Relaxed structures from a DFT study of the intrinsic stacking fault on (111) in a random zinc-blende GaAs0.917Bi0.083 alloy

They can include metastable forms and reference structures, such as a clean host or a free molecule. Learned potentials proposed many of the starting structures, and made any amorphous part.

The alloy (As66Bi6Ga72), relaxed in r2SCAN:
144
Lattice="12.1411 -7.0097 0 0 14.0193 0 0 -2.3366 19.8587" pbc="T T T"
Ga 12.096 -2.343 0.209
Ga 10.141 -5.844 0.449
Ga 4.04 -2.357 0.394
Ga 8.092 -2.364 0.415
Ga 2.016 1.18 0.397
Ga 10.103 1.17 0.402
Ga 3.921 4.752 0.443
Ga 2.03 8.234 0.397
Ga 6.087 8.17 0.408
Ga 0.036 11.688 0.4
Ga 6.05 1.009 0.52
Ga 8.244 4.756 0.477
As 10.107 -5.891 2.92
As 4.053 -2.333 2.868
As 8.037 -2.341 2.892
Bi 12.119 -2.34 2.862
As 2.042 1.148 2.866
As 10.074 1.204 2.871
As 4.102 4.68 2.886
As 8.133 4.686 2.925
As 6.1 8.18 2.871
As 2.058 8.274 2.853
As 0.008 11.684 2.875
As 6.054 1.15 2.962
Ga 2.171 5.961 3.613
Ga 8.106 -4.674 3.726
Ga 2.039 -1.17 3.665
Ga 6.038 -1.182 3.746
Ga 4.028 2.34 3.729
Ga 12.114 2.336 3.679
Ga 8.076 2.358 3.719
Ga 6.114 5.855 3.693
Ga 4.101 9.367 3.682
Ga 9.953 -1.083 3.761
Ga 0.008 2.17 3.785
Ga 10.137 5.816 3.751
As 2.026 -1.143 6.122
As 12.084 2.367 6.138
As 4.104 9.368 6.142
As 12.119 -4.758 6.241
As 8.094 -4.681 6.195
As 6.062 -1.182 6.214
As 10.011 -1.164 6.212
As 4.068 2.288 6.201
As 8.086 2.337 6.194
As 6.137 5.832 6.165
As 10.129 5.834 6.216
Bi 2.03 5.852 6.251
Ga 2.027 10.525 6.801
Ga 6.087 -3.494 7.021
Ga 10.109 -3.516 7.017
Ga 0.002 -0.06 7.05
Ga 4.05 -0.036 7.02
Ga 8.039 0.018 7.048
Ga 11.952 0.081 7.031
Ga 6.071 3.505 7.014
Ga 10.092 3.521 7.022
Ga 8.121 7.007 7.014
Ga 2.025 3.319 7.079
Ga 4.233 7.085 7.061
Bi 2.02 10.542 9.448
As 12.131 -6.995 9.512
As 6.116 -3.514 9.493
As 10.111 -3.513 9.484
As 4.063 0.037 9.501
As 8.082 0.018 9.508
As 12.054 -0.037 9.472
As 2.03 3.464 9.531
As 6.075 3.501 9.484
As 10.065 3.502 9.501
As 4.145 6.97 9.498
As 8.086 7.008 9.486
Ga 2.027 7.991 10.157
Ga 10.104 -5.848 10.289
Ga 12.133 -2.361 10.287
Ga 8.103 -2.324 10.29
Ga 6.074 1.19 10.33
Ga 4.068 4.643 10.312
Ga 8.069 4.678 10.317
Ga 4.2 -2.256 10.376
Ga 2.019 1.148 10.374
Ga 10.096 1.178 10.363
Ga 11.984 4.744 10.402
Ga 6.099 8.189 10.379
As 10.114 -5.865 12.764
As 12.129 -2.364 12.768
As 4.099 -2.281 12.84
As 8.069 -2.331 12.761
As 2.013 1.17 12.846
As 6.07 1.179 12.812
As 10.065 1.176 12.837
As 4.075 4.64 12.801
As 8.102 4.674 12.801
Bi 2.03 8.156 12.817
As 12.086 4.73 12.866
As 6.131 8.186 12.855
Ga 10.094 -3.527 13.466
Ga 4.053 0.032 13.639
Ga 8.071 -0.017 13.62
Ga 2.027 3.518 13.644
Ga 6.092 3.506 13.621
Ga 8.128 6.997 13.642
Ga 12.116 -6.973 13.673
Ga 6.084 -3.494 13.68
Ga 11.99 -0.087 13.703
Ga 10.101 3.506 13.685
Ga 4.206 6.921 13.72
Ga 2.026 10.691 13.67
Bi 10.111 -3.509 16.137
As 4.03 -0.004 16.098
As 8.086 0.016 16.097
As 2.071 3.527 16.134
As 6.078 3.53 16.095
As 8.064 6.944 16.123
As 2.027 10.556 16.146
As 6.021 -3.508 16.162
As 0.015 -0.029 16.153
As 12.138 0.044 16.161
As 10.119 3.497 16.163
As 4.083 6.997 16.182
Ga 6.058 1.189 16.78
Ga 2.036 1.182 16.939
Ga 2.046 8.213 16.916
Ga 10.086 -6.03 16.999
Ga 4.03 -2.318 16.982
Ga 7.939 -2.256 17.034
Ga 10.1 1.168 16.989
Ga 8.092 4.636 16.975
Ga 4.08 4.666 16.981
Ga 0.139 4.774 17.018
Ga 6.091 8.171 16.991
Ga 0.005 11.671 16.98
As 10.079 -5.894 19.433
As 1.999 1.17 19.396
Bi 6.087 1.157 19.433
As 2.031 8.198 19.396
As 4.025 -2.366 19.456
As 8.079 -2.367 19.488
As 10.164 1.173 19.456
As 0.02 4.713 19.452
As 4.032 4.713 19.452
As 8.13 4.705 19.45
As 6.075 8.169 19.454
As 0.001 11.685 19.451

The alloy (As66Bi6Ga72), relaxed in r2SCAN:
144
Lattice="12.1411 -7.0097 0 0 14.0193 0 2.0235 1.1683 19.8578" pbc="T T T"
Ga 12.097 -2.332 0.184
Ga 8.091 -2.368 0.408
Ga 2.016 1.175 0.406
Ga 10.106 1.171 0.389
Ga 12.175 4.682 0.41
Ga 3.924 4.756 0.439
Ga 2.027 8.23 0.401
Ga 6.091 8.175 0.414
Ga 4.047 11.666 0.406
Ga 6.044 1.01 0.528
Ga 8.246 4.755 0.47
Ga 10.146 8.171 0.456
Bi 12.117 -2.34 2.842
As 8.035 -2.347 2.887
As 2.041 1.144 2.871
As 10.074 1.2 2.862
As 4.1 4.678 2.884
As 8.134 4.681 2.92
As 12.145 4.671 2.883
As 10.104 8.124 2.924
As 6.099 8.177 2.874
As 2.055 8.266 2.857
As 4.052 11.684 2.876
As 6.05 1.146 2.968
Ga 2.167 5.954 3.613
Ga 6.038 -1.186 3.747
Ga 4.026 2.34 3.731
Ga 12.112 2.33 3.684
Ga 8.077 2.354 3.717
Ga 6.116 5.851 3.691
Ga 8.103 9.343 3.727
Ga 4.1 9.364 3.686
Ga 2.036 12.847 3.669
Ga 12.147 -4.837 3.78
Ga 9.954 -1.086 3.752
Ga 10.134 5.814 3.755
As 12.086 2.367 6.145
As 4.109 9.373 6.148
As 2.024 12.884 6.123
As 12.119 -4.748 6.238
As 6.061 -1.181 6.211
As 10.015 -1.16 6.204
As 4.069 2.293 6.203
As 8.088 2.336 6.194
As 6.145 5.834 6.164
As 10.13 5.84 6.217
Bi 2.031 5.855 6.25
As 8.091 9.34 6.197
Ga 2.028 10.531 6.799
Ga 10.104 -3.512 7.006
Ga 4.049 -0.034 7.015
Ga 8.038 0.012 7.041
Ga 11.954 0.078 7.043
Ga 6.074 3.507 7.015
Ga 10.093 3.528 7.018
Ga 8.125 7.01 7.024
Ga 6.091 10.532 7.034
Ga 2.027 3.322 7.082
Ga 12.14 6.96 7.051
Ga 4.238 7.083 7.052
Bi 2.024 10.547 9.443
As 10.098 -3.516 9.472
As 12.051 -0.05 9.486
As 4.06 0.033 9.495
As 8.071 0 9.5
As 2.028 3.458 9.533
As 6.074 3.501 9.487
As 10.06 3.511 9.494
As 4.149 6.964 9.486
As 8.091 7.011 9.499
As 12.125 7.032 9.517
As 6.124 10.514 9.511
Ga 2.036 7.994 10.134
Ga 12.116 -2.395 10.286
Ga 8.117 -2.329 10.332
Ga 6.07 1.184 10.315
Ga 10.072 1.182 10.328
Ga 4.063 4.641 10.316
Ga 8.064 4.681 10.331
Ga 10.104 8.189 10.307
Ga 2.023 1.141 10.377
Ga 11.987 4.747 10.392
Ga 6.095 8.191 10.372
Ga 4.202 11.768 10.39
As 12.105 -2.419 12.765
As 8.093 -2.331 12.822
As 6.061 1.167 12.794
As 10.023 1.179 12.786
As 4.066 4.637 12.807
As 8.094 4.677 12.818
Bi 2.035 8.162 12.788
As 6.125 8.192 12.842
As 10.122 8.18 12.788
As 2.022 1.158 12.85
As 12.093 4.736 12.854
As 4.106 11.752 12.859
Ga 11.959 -0.105 13.527
Ga 10.091 -3.536 13.633
Ga 2.02 3.501 13.646
Ga 6.076 3.475 13.61
Ga 8.132 7.023 13.627
Ga 4.064 0.045 13.679
Ga 8.048 0.001 13.652
Ga 10.116 3.495 13.651
Ga 4.204 6.926 13.716
Ga 12.119 7.049 13.675
Ga 6.088 10.522 13.687
Ga 2.032 10.695 13.66
As 10.073 -3.567 16.116
As 8.036 -0.003 16.143
As 2.045 3.471 16.136
As 6.061 3.486 16.078
As 10.119 3.523 16.117
As 8.112 7.035 16.1
As 2.059 10.616 16.134
As 4.056 0.027 16.154
Bi 12.115 -0.016 16.179
As 4.135 7.003 16.179
As 12.146 7.021 16.155
As 6.078 10.518 16.164
Ga 8.08 4.691 16.777
Ga 12.109 -2.543 17
Ga 8.098 -2.339 16.975
Ga 2.035 1.158 16.975
Ga 6.056 1.182 16.98
Ga 9.946 1.248 17.047
Ga 4.072 4.659 16.952
Ga 12.142 4.692 16.977
Ga 10.119 8.149 16.978
Ga 6.122 8.184 16.988
Ga 2.178 8.3 16.952
Ga 4.079 11.732 16.971
As 12.105 -2.399 19.433
As 8.095 -2.345 19.443
As 2.029 1.17 19.449
As 4.025 4.666 19.403
Bi 8.109 4.661 19.431
As 12.195 4.682 19.446
As 2.046 8.23 19.405
As 4.06 11.706 19.432
As 6.048 1.138 19.456
As 10.094 1.14 19.497
As 6.064 8.229 19.456
As 10.156 8.213 19.452

The alloy (As66Bi6Ga72), relaxed in r2SCAN:
144
Lattice="12.1411 -7.0097 0 0 14.0193 0 -2.0235 1.1683 19.8588" pbc="T T T"
Ga 12.096 -2.339 0.202
Ga 8.093 -2.366 0.407
Ga 2.017 1.174 0.406
Ga 10.099 1.174 0.409
Ga 3.923 4.761 0.42
Ga 2.032 8.23 0.4
Ga 6.083 8.171 0.395
Ga 0.03 11.69 0.411
Ga 4.042 11.666 0.403
Ga 10.148 -5.842 0.456
Ga 6.046 1.001 0.528
Ga 8.247 4.752 0.471
As 4.056 -2.335 2.876
As 8.039 -2.346 2.886
As 2.045 1.142 2.871
As 10.076 1.202 2.876
Bi -0.019 4.666 2.857
As 4.106 4.681 2.87
As 8.136 4.68 2.922
As 10.111 8.126 2.924
As 6.1 8.177 2.86
As 2.063 8.267 2.856
As 0.007 11.68 2.882
As 6.055 1.144 2.969
Ga 2.176 5.954 3.609
Ga 8.105 -4.677 3.722
Ga 2.037 -1.175 3.668
Ga 6.043 -1.186 3.749
Ga 4.028 2.343 3.727
Ga 8.077 2.354 3.724
Ga 6.117 5.855 3.686
Ga -0.024 9.341 3.684
Ga 4.104 9.364 3.682
Ga 9.954 -1.087 3.757
Ga 0.012 2.169 3.786
Ga 10.136 5.814 3.752
As 2.016 -1.139 6.123
As -0.057 9.378 6.144
As 4.104 9.371 6.144
As 6.063 -1.178 6.215
As 10.008 -1.163 6.207
As -0.021 2.257 6.242
As 4.062 2.297 6.201
As 8.084 2.337 6.199
As 6.138 5.842 6.16
As 10.126 5.839 6.215
Bi 2.031 5.853 6.246
As 8.089 9.342 6.193
Ga 2.027 10.528 6.803
Ga 6.084 -3.488 7.026
Ga 10.108 -3.515 7.006
Ga 4.044 -0.035 7.003
Ga 6.07 3.515 7.005
Ga 10.091 3.527 7.019
Ga 8.123 7.012 7.018
Ga -0.188 7.085 7.027
Ga 8.04 0.015 7.057
Ga 2.021 3.326 7.094
Ga 4.231 7.086 7.062
Ga -0.006 13.967 7.056
As 6.117 -3.511 9.5
As 10.114 -3.519 9.473
As -0.018 0.02 9.521
As 4.056 0.03 9.478
As 8.086 0.006 9.519
As 6.076 3.511 9.471
As 10.068 3.509 9.496
As -0.084 6.958 9.467
As 4.144 6.965 9.5
As 8.097 7.011 9.492
Bi 2.026 10.542 9.451
As 2.022 3.466 9.55
Ga 2.023 7.989 10.147
Ga 10.104 -5.831 10.318
Ga 8.119 -2.349 10.303
Ga 6.059 1.195 10.284
Ga 10.112 1.186 10.343
Ga -0.029 4.639 10.314
Ga 4.069 4.639 10.323
Ga 8.07 4.681 10.32
Ga 4.202 -2.249 10.389
Ga 2.024 1.14 10.367
Ga 6.103 8.186 10.368
Ga -0.151 11.757 10.401
As 10.116 -5.838 12.805
As 8.093 -2.362 12.778
As 2.022 1.153 12.836
As 6.041 1.182 12.752
As 10.079 1.186 12.808
As -0.043 4.636 12.806
As 4.08 4.631 12.813
As 8.101 4.679 12.807
Bi 2.017 8.16 12.804
As 6.143 8.182 12.836
As 4.102 -2.267 12.86
As -0.047 11.747 12.865
Ga 8.049 -0.004 13.472
Ga 10.094 -3.531 13.646
Ga 2.01 3.498 13.61
Ga 6.107 3.474 13.618
Ga 6.083 -3.507 13.668
Ga -0.02 0.045 13.674
Ga 4.065 0.048 13.678
Ga 10.106 3.514 13.671
Ga -0.156 6.926 13.714
Ga 4.206 6.938 13.684
Ga 8.135 7.003 13.658
Ga 2.028 10.691 13.674
As 10.13 -3.552 16.134
Bi 8.081 -0.007 16.143
As 2.002 3.497 16.079
As 6.079 3.523 16.094
As 10.145 3.565 16.145
As 4.082 7.018 16.136
As 8.11 7.002 16.144
As 6.028 10.45 16.14
As 0 0.025 16.151
As 3.999 0.015 16.159
As 0.012 7.005 16.177
As 2.027 10.553 16.15
Ga 4.038 4.672 16.788
Ga 2.048 8.188 16.923
Ga 8.065 -2.532 16.993
Ga 4.051 -2.327 16.983
Ga 2.001 1.188 16.973
Ga 5.918 1.255 17.04
Ga 10.242 1.282 17.022
Ga 0.003 4.66 16.952
Ga 8.095 4.678 16.974
Ga 6.089 8.138 16.99
Ga 10.125 8.159 16.981
Ga 0.018 11.729 16.966
As 8.059 -2.391 19.428
As -0.026 4.665 19.403
Bi 4.064 4.651 19.438
As 8.146 4.678 19.446
As 2.007 8.229 19.413
As 0.004 11.706 19.429
As 4.046 11.678 19.447
As 10.12 -5.841 19.453
As 1.998 1.138 19.452
As 6.053 1.14 19.493
As 10.13 1.218 19.455
As 6.115 8.212 19.46

The alloy (As66Bi6Ga72), relaxed in r2SCAN:
144
Lattice="12.1411 -7.0097 0 0 14.0193 0 2.0235 1.1683 19.86" pbc="T T T"
Ga 12.108 -2.332 0.222
Ga 8.09 -2.369 0.392
Ga 2.026 1.175 0.405
Ga 10.108 1.178 0.41
Ga 12.171 4.687 0.421
Ga 2.003 8.217 0.37
Ga 6.077 8.158 0.428
Ga 10.155 8.18 0.441
Ga 4.029 11.66 0.433
Ga 6.056 1.01 0.506
Ga 3.926 4.75 0.453
Ga 8.249 4.764 0.477
As 2.045 8.26 2.836
As 8.037 -2.344 2.877
Bi 12.13 -2.336 2.872
As 2.045 1.14 2.873
As 10.081 1.206 2.876
As 4.107 4.677 2.895
As 8.133 4.686 2.927
As 12.147 4.675 2.891
As 10.109 8.13 2.911
As 6.095 8.169 2.886
As 4.045 11.685 2.897
As 6.06 1.145 2.95
Ga 2.178 5.96 3.626
Ga 6.042 -1.183 3.742
Ga 4.034 2.333 3.726
Ga 12.118 2.332 3.691
Ga 8.077 2.356 3.717
Ga 6.116 5.849 3.711
Ga 8.105 9.345 3.72
Ga 4.088 9.355 3.68
Ga 2.032 12.849 3.689
Ga 12.15 -4.841 3.781
Ga 9.952 -1.085 3.755
Ga 10.135 5.822 3.752
As 12.084 2.367 6.15
As 4.095 9.361 6.143
As 2.017 12.878 6.144
As 12.116 -4.756 6.238
As 6.062 -1.179 6.208
As 10.009 -1.162 6.208
As 4.072 2.284 6.198
As 8.082 2.336 6.193
As 6.135 5.834 6.183
As 10.126 5.846 6.214
As 8.091 9.34 6.191
Bi 2.031 5.853 6.26
Ga 2.027 10.523 6.819
Ga 10.107 -3.513 7.01
Ga 4.05 -0.039 7.019
Ga 11.952 0.077 7.039
Ga 6.071 3.504 7.022
Ga 10.088 3.533 7.007
Ga 8.122 7.013 7.025
Ga 6.081 10.528 7.009
Ga 8.037 0.016 7.051
Ga 2.028 3.314 7.068
Ga 12.135 6.959 7.066
Ga 4.23 7.084 7.081
As 10.114 -3.506 9.478
As 4.071 0.029 9.499
As 8.086 0.012 9.512
As 12.055 -0.049 9.483
As 2.037 3.448 9.517
As 6.077 3.501 9.493
As 10.057 3.526 9.48
As 4.143 6.966 9.521
As 8.093 7.02 9.5
As 12.123 7.034 9.532
Bi 2.028 10.538 9.466
As 6.117 10.513 9.48
Ga 2.02 7.986 10.174
Ga 12.148 -2.389 10.283
Ga 8.107 -2.335 10.293
Ga 6.078 1.185 10.321
Ga 10.097 1.209 10.319
Ga 4.058 4.627 10.315
Ga 8.062 4.69 10.326
Ga 10.1 8.201 10.312
Ga 2.031 1.137 10.367
Ga 11.983 4.743 10.387
Ga 6.1 8.205 10.364
Ga 4.208 11.763 10.386
As 12.145 -2.4 12.75
As 8.079 -2.342 12.757
As 2.031 1.153 12.825
As 6.065 1.166 12.79
As 10.058 1.202 12.762
As 4.059 4.618 12.791
As 8.085 4.688 12.8
As 12.09 4.73 12.836
Bi 2.016 8.157 12.827
As 6.137 8.201 12.819
As 10.112 8.196 12.784
As 4.105 11.744 12.843
Ga 10.122 -1.168 13.435
Ga 12.132 -4.707 13.618
Ga 4.065 2.305 13.64
Ga 8.054 2.34 13.604
Ga 6.049 5.853 13.598
Ga 10.093 5.894 13.631
Ga 8.133 9.367 13.649
Ga 2.025 12.848 13.643
Ga 6.113 -1.135 13.66
Ga 11.975 2.429 13.685
Ga 2.022 5.653 13.71
Ga 4.2 9.436 13.683
As 12.17 -4.737 16.106
As 6.042 -1.163 16.142
Bi 10.119 -1.157 16.1
As 4.061 2.317 16.125
As 8.063 2.364 16.079
As 6.046 5.865 16.064
As 10.129 5.878 16.096
As 8.077 9.314 16.14
As 4.07 9.367 16.148
As 2.025 12.847 16.123
As 12.119 2.408 16.154
As 2.071 5.791 16.173
Ga 8.081 4.709 16.764
Ga 4.104 4.646 16.945
Ga 2.014 8.193 16.903
Ga 12.26 -2.458 16.995
Ga 7.959 -2.417 17.025
Ga 2.047 1.144 16.953
Ga 6.082 1.168 16.973
Ga 10.092 1.343 17.028
Ga 12.142 4.724 16.97
Ga 6.062 8.159 16.965
Ga 10.123 8.187 16.973
Ga 4.03 11.698 16.961
As 12.125 -2.38 19.438
As 2.037 1.17 19.443
As 4.034 4.668 19.412
Bi 8.114 4.669 19.428
As 2.009 8.209 19.385
As 6.047 8.213 19.45
As 4.045 11.704 19.435
As 8.064 -2.362 19.488
As 6.055 1.126 19.46
As 10.12 1.147 19.49
As 12.195 4.692 19.455
As 10.157 8.222 19.458

The alloy (As66Bi6Ga72), relaxed in r2SCAN:
144
Lattice="12.1411 -7.0097 0 0 14.0193 0 -2.0235 1.1683 19.859" pbc="T T T"
Ga 12.085 -2.335 0.19
Ga 10.138 -5.834 0.439
Ga 8.081 -2.363 0.435
Ga 2.03 1.166 0.425
Ga 10.089 1.181 0.426
Ga 3.933 4.757 0.45
Ga 2.013 8.234 0.389
Ga 6.076 8.169 0.395
Ga 0.026 11.7 0.419
Ga 4.04 11.664 0.418
Ga 6.069 0.991 0.485
Ga 8.253 4.758 0.487
Bi -0.023 4.668 2.849
As 2.053 8.265 2.848
As 4.05 -2.337 2.888
As 8.031 -2.341 2.905
As 2.047 1.134 2.885
As 6.064 1.138 2.937
As 10.067 1.207 2.888
As 4.111 4.682 2.892
As 8.134 4.686 2.934
As 10.106 8.133 2.91
As 6.094 8.176 2.863
As 0.004 11.685 2.89
Ga 2.17 5.955 3.612
Ga 8.101 -4.678 3.722
Ga 4.042 2.332 3.718
Ga 8.069 2.357 3.726
Ga 6.118 5.859 3.704
Ga -0.026 9.342 3.687
Ga 4.096 9.358 3.684
Ga 2.037 12.841 3.688
Ga 6.036 -1.18 3.754
Ga 9.955 -1.085 3.763
Ga 0.009 2.169 3.781
Ga 10.135 5.824 3.753
As 2.024 -1.142 6.142
As -0.053 9.375 6.146
As 4.101 9.364 6.146
As 6.064 -1.178 6.217
As 10.016 -1.164 6.214
As -0.02 2.254 6.238
As 4.08 2.284 6.192
As 8.084 2.336 6.2
As 6.142 5.837 6.177
As 10.129 5.846 6.215
As 8.093 9.338 6.192
Bi 2.031 5.852 6.25
Ga 2.027 10.525 6.816
Ga 6.084 -3.491 7.015
Ga 10.108 -3.517 7.011
Ga 4.053 -0.036 7.025
Ga 6.073 3.507 7.02
Ga 10.093 3.531 7.007
Ga 8.125 7.014 7.028
Ga -0.186 7.088 7.045
Ga 8.043 0.015 7.053
Ga 2.034 3.315 7.066
Ga 4.231 7.081 7.071
Ga -0.003 13.967 7.061
As 6.114 -3.507 9.485
As 10.107 -3.513 9.479
As -0.025 0.023 9.527
As 4.068 0.031 9.505
As 8.086 0.01 9.513
As 2.036 3.449 9.516
As 6.073 3.502 9.49
As 10.057 3.523 9.481
As -0.093 6.963 9.49
As 4.137 6.964 9.511
As 8.088 7.02 9.502
Bi 2.015 10.546 9.463
Ga 2.019 7.993 10.158
Ga 10.099 -5.824 10.32
Ga 8.105 -2.335 10.299
Ga 6.083 1.187 10.319
Ga 10.09 1.21 10.336
Ga 0 4.617 10.275
Ga 4.06 4.629 10.321
Ga 8.063 4.688 10.316
Ga 4.202 -2.26 10.384
Ga 2.023 1.136 10.361
Ga 6.091 8.202 10.362
Ga -0.167 11.758 10.4
As -0.006 4.606 12.739
As 10.116 -5.834 12.796
As 4.102 -2.282 12.841
As 8.083 -2.339 12.761
As 2.023 1.148 12.815
As 6.08 1.168 12.787
As 10.051 1.208 12.786
As 4.072 4.619 12.798
As 8.094 4.686 12.787
Bi 2.021 8.168 12.805
As 6.134 8.198 12.817
As -0.06 11.746 12.852
Ga 10.124 -1.166 13.455
Ga 8.134 -4.656 13.633
Ga 6.106 -1.134 13.65
Ga -0.008 2.304 13.626
Ga 4.063 2.286 13.608
Ga 8.049 2.365 13.635
Ga 6.082 5.851 13.602
Ga 2.025 12.845 13.644
Ga 2.012 5.662 13.663
Ga 10.076 5.886 13.666
Ga -0.156 9.438 13.683
Ga 4.2 9.43 13.694
As 6.024 -1.163 16.127
Bi 10.13 -1.162 16.124
As 0.032 2.278 16.118
As 4.059 2.291 16.08
As 8.051 2.401 16.124
As 2.068 5.805 16.112
As 6.095 5.861 16.071
As 10.102 5.867 16.144
As 8.077 9.303 16.115
As -0.002 9.419 16.148
As 2.029 12.842 16.124
As 4.07 9.355 16.165
Ga 4.105 4.642 16.781
Ga 2.017 8.171 16.924
Ga 10.119 -5.826 16.975
Ga 7.935 -2.431 16.979
Ga 2.05 1.137 16.952
Ga 6.074 1.164 16.969
Ga 10.096 1.369 17.001
Ga 0.165 4.563 17.004
Ga 8.079 4.715 16.963
Ga 6.072 8.154 16.967
Ga 0.001 11.737 16.96
Ga 4.027 11.686 16.974
As 8.029 -2.373 19.428
As 2.007 1.126 19.445
As 10.099 1.23 19.449
As -0.01 4.657 19.449
Bi 4.078 4.658 19.44
As 1.992 8.219 19.424
As 0 11.716 19.435
As 10.125 -5.828 19.458
As 6.085 1.118 19.455
As 8.145 4.686 19.451
As 6.108 8.208 19.452
As 4.039 11.679 19.454

The alloy (As66Bi6Ga72), relaxed in r2SCAN:
144
Lattice="12.1411 -7.0097 0 0 14.0193 0 0 -2.3366 19.8599" pbc="T T T"
Ga 12.1 -2.356 0.241
Ga 10.142 -5.816 0.418
Ga 4.036 -2.365 0.399
Ga 8.088 -2.379 0.434
Ga 2.023 1.186 0.406
Ga 10.096 1.164 0.384
Ga 3.925 4.745 0.444
Ga 2.022 8.219 0.39
Ga 6.085 8.169 0.417
Ga 0.039 11.705 0.421
Ga 6.052 0.996 0.504
Ga 8.241 4.775 0.501
As 2.053 8.265 2.848
As 10.107 -5.879 2.897
As 8.036 -2.351 2.904
Bi 12.122 -2.352 2.886
As 4.049 -2.338 2.874
As 2.046 1.143 2.873
As 6.059 1.142 2.949
As 10.072 1.202 2.86
As 4.105 4.675 2.889
As 8.128 4.691 2.943
As 6.097 8.177 2.879
As 0.013 11.689 2.891
Ga 2.174 5.957 3.617
Ga 8.106 -4.68 3.732
Ga 2.042 -1.17 3.682
Ga 6.037 -1.185 3.745
Ga 4.035 2.334 3.727
Ga 12.112 2.332 3.679
Ga 8.075 2.354 3.716
Ga 10.138 5.831 3.743
Ga 6.109 5.858 3.71
Ga 4.095 9.362 3.683
Ga 9.953 -1.082 3.761
Ga 0.008 2.158 3.792
As 2.023 -1.135 6.14
As 12.082 2.369 6.14
As 4.098 9.37 6.144
As 12.12 -4.757 6.246
As 8.094 -4.677 6.199
As 6.061 -1.177 6.212
As 10.012 -1.158 6.213
As 4.074 2.288 6.198
As 8.084 2.339 6.192
As 6.136 5.841 6.182
As 10.128 5.852 6.208
Bi 2.033 5.857 6.254
Ga 2.022 10.527 6.81
Ga 6.083 -3.491 7.016
Ga 10.111 -3.513 7.013
Ga 4.053 -0.034 7.026
Ga 11.955 0.08 7.039
Ga 6.072 3.508 7.018
Ga 10.089 3.537 7.003
Ga 8.125 7.016 7.026
Ga 12.137 -7.063 7.067
Ga 8.037 0.019 7.051
Ga 2.031 3.319 7.071
Ga 4.229 7.09 7.075
As 12.118 -6.993 9.532
As 6.115 -3.516 9.487
As 10.116 -3.515 9.481
As 12.053 -0.053 9.483
As 4.07 0.028 9.506
As 8.084 0.009 9.512
As 2.038 3.446 9.522
As 6.075 3.496 9.489
As 10.054 3.523 9.479
As 4.139 6.966 9.512
As 8.092 7.02 9.5
Bi 2.014 10.533 9.458
Ga 2.018 7.985 10.17
Ga 10.101 -5.826 10.324
Ga 8.11 -2.339 10.284
Ga 6.081 1.185 10.332
Ga 10.096 1.206 10.32
Ga 0.006 4.618 10.285
Ga 4.063 4.633 10.31
Ga 8.058 4.692 10.315
Ga 4.199 -2.266 10.373
Ga 2.024 1.132 10.366
Ga 11.976 4.74 10.396
Ga 6.095 8.193 10.372
As 8.089 -2.344 12.741
As 10.113 -5.833 12.801
As 4.096 -2.286 12.825
As 2.021 1.151 12.822
As 6.075 1.174 12.803
As 10.062 1.206 12.765
As 0.003 4.613 12.753
As 4.069 4.634 12.785
As 8.083 4.698 12.786
As 12.081 4.733 12.847
Bi 2.018 8.161 12.821
As 6.133 8.186 12.832
Ga 10.121 -1.164 13.442
Ga 8.127 -4.652 13.635
Ga 12.128 -4.7 13.634
Ga 2.025 -1.176 13.64
Ga 6.11 -1.154 13.623
Ga 4.051 2.32 13.605
Ga 8.073 2.372 13.604
Ga 6.064 5.839 13.641
Ga 11.982 2.429 13.689
Ga 2.027 5.657 13.699
Ga 10.076 5.88 13.656
Ga 4.2 9.432 13.688
As 8.061 -4.703 16.117
As 2.029 -1.184 16.12
As 6.037 -1.195 16.092
Bi 10.117 -1.154 16.111
As 0.024 2.288 16.124
As 4.047 2.341 16.074
As 8.094 2.408 16.08
As 6.067 5.842 16.128
As 10.104 5.852 16.129
As 12.134 2.405 16.157
As 2.082 5.799 16.16
As 4.07 9.358 16.156
Ga 6.089 1.166 16.777
Ga 10.094 -5.842 16.933
Ga 2.062 1.138 16.917
Ga 2.02 8.18 16.92
Ga 7.953 -2.422 17.018
Ga 4.034 -2.334 16.971
Ga 10.105 1.351 17.031
Ga 0.138 4.588 17.008
Ga 4.089 4.649 16.975
Ga 8.083 4.706 16.962
Ga 6.063 8.154 16.971
Ga 0.002 11.731 16.972
As 10.078 -5.855 19.398
As 2.003 1.168 19.393
Bi 6.099 1.156 19.439
As 2.02 8.191 19.409
As 4.02 -2.374 19.456
As 8.077 -2.403 19.485
As 10.164 1.204 19.493
As 0.012 4.684 19.456
As 4.037 4.708 19.456
As 8.13 4.716 19.45
As 6.067 8.162 19.453
As 0.007 11.702 19.454
